Relaxed crystal structures

AgGa2AsS2 (I-4m2), relaxed in r2SCAN:
{"group": "I-4m2", "cell": {"a": 3.871, "c": 17.651}, "sites": [["Ag", "2a", 0, 0, 0], ["Ga", "4e", 0, 0, 0.3316], ["As", "2d", 0, 0.5, 0.75], ["S", "4f", 0, 0.5, 0.0943]]}

AgGa2AsS2 (P-4m2), relaxed in r2SCAN:
{"group": "P-4m2", "cell": {"a": 3.871, "c": 17.619}, "sites": [["Ga", "1a", 0, 0, 0], ["As", "2g", 0, 0.5, 0.0824], ["Ga", "2f", 0.5, 0.5, 0.1644], ["S", "2g", 0, 0.5, 0.7615], ["Ag", "2e", 0, 0, 0.333], ["S", "2g", 0, 0.5, 0.4269], ["Ga", "1c", 0.5, 0.5, 0.5]]}

AgGa2AsS2 (P-4m2), relaxed in HSEsol:
{"group": "P-4m2", "cell": {"a": 3.847, "c": 17.409}, "sites": [["Ga", "1a", 0, 0, 0], ["As", "2g", 0, 0.5, 0.0829], ["Ga", "2f", 0.5, 0.5, 0.1654], ["S", "2g", 0, 0.5, 0.7603], ["Ag", "2e", 0, 0, 0.3334], ["S", "2g", 0, 0.5, 0.4266], ["Ga", "1c", 0.5, 0.5, 0.5]]}

AgIn2AsS2 (P-4m2), relaxed in r2SCAN:
{"group": "P-4m2", "cell": {"a": 4.17, "c": 17.854}, "sites": [["In", "1a", 0, 0, 0], ["As", "2g", 0, 0.5, 0.0883], ["In", "2f", 0.5, 0.5, 0.1762], ["S", "2g", 0, 0.5, 0.7445], ["Ag", "2e", 0, 0, 0.3389], ["S", "2g", 0, 0.5, 0.4218], ["In", "1c", 0.5, 0.5, 0.5]]}

AgIn2AsS2 (Cmc21), relaxed in r2SCAN:
{"group": "Cmc2_1", "cell": {"a": 4.144, "b": 21.703, "c": 6.906}, "sites": [["Ag", "4a", 0, 0.0589, 0.5], ["In", "4a", 0, 0.2815, -0.0509], ["In", "4a", 0, 0.3913, 0.4827], ["As", "4a", 0, 0.2806, 0.3291], ["S", "4a", 0, 0.0537, 0.8682], ["S", "4a", 0, 0.3908, 0.8436]]}

Ag2In3AsS4 (Cmc21), relaxed in r2SCAN:
{"group": "Cmc2_1", "cell": {"a": 4.096, "b": 36.128, "c": 6.859}, "sites": [["Ag", "4a", 0, 0.3667, -0.0014], ["Ag", "4a", 0, 0.4364, 0.5], ["In", "4a", 0, 0.2308, 0.4496], ["In", "4a", 0, 0.1646, 0.9829], ["In", "4a", 0, 0.0316, 0.4831], ["As", "4a", 0, 0.2311, 0.8306], ["S", "4a", 0, 0.1651, 0.3452], ["S", "4a", 0, 0.3691, 0.3688], ["S", "4a", 0, 0.4345, 0.8703], ["S", "4a", 0, 0.0318, 0.8471]]}

AgGa2SbS2 (Cmc21), relaxed in r2SCAN:
{"group": "Cmc2_1", "cell": {"a": 4.004, "b": 21.184, "c": 6.787}, "sites": [["Ag", "4a", 0, 0.0586, 0.59], ["Ga", "4a", 0, 0.2865, 0.0029], ["Ga", "4a", 0, 0.3914, 0.5678], ["Sb", "4a", 0, 0.2813, 0.3879], ["S", "4a", 0, 0.0575, 0.9636], ["S", "4a", 0, 0.3897, 0.9061]]}

Ag3In4AsS6 (R3), relaxed in r2SCAN:
{"group": "R3", "cell": {"a": 10.981, "c": 10.127}, "sites": [["In", "3a", 0, 0, 0], ["As", "3a", 0, 0, 0.2585], ["In", "9b", 0.2821, 0.8652, 0.003], ["S", "9b", 0.287, 0.8608, 0.2482], ["Ag", "9b", 0.7124, 0.1361, -0.0072], ["S", "9b", 0.719, 0.1526, 0.2471]]}

AgGa2AsS2 (Cmc21), relaxed in r2SCAN:
{"group": "Cmc2_1", "cell": {"a": 3.852, "b": 20.97, "c": 6.544}, "sites": [["Ag", "4a", 0, 0.0567, 0.544], ["Ga", "4a", 0, 0.2786, -0.01], ["Ga", "4a", 0, 0.3846, 0.5277], ["As", "4a", 0, 0.2799, 0.3662], ["S", "4a", 0, 0.0602, 0.929], ["S", "4a", 0, 0.3814, 0.8769]]}

AgGa2AsS2 (P63mc), relaxed in r2SCAN:
{"group": "P6_3mc", "cell": {"a": 11.822, "c": 6.539}, "sites": [["Ga", "6c", 0.1123, 0.8877, 0], ["As", "6c", 0.1155, 0.8845, 0.3786], ["Ga", "6c", 0.2257, 0.7743, 0.5347], ["S", "6c", 0.2176, 0.7824, 0.8846], ["Ag", "6c", 0.4405, 0.5595, 0.0501], ["S", "6c", 0.4392, 0.5608, 0.4328]]}

AgGa2AsS2 (Pnnm), relaxed in r2SCAN:
{"group": "Pnnm", "cell": {"a": 21.194, "b": 6.544, "c": 3.859}, "sites": [["Ag", "4g", 0.0596, 0.8015, 0], ["Ga", "4g", 0.278, 0.2574, 0], ["Ga", "4g", 0.3835, 0.7935, 0], ["As", "4g", 0.2796, 0.6334, 0], ["S", "4g", 0.0623, 0.1971, 0], ["S", "4g", 0.3797, 0.143, 0]]}
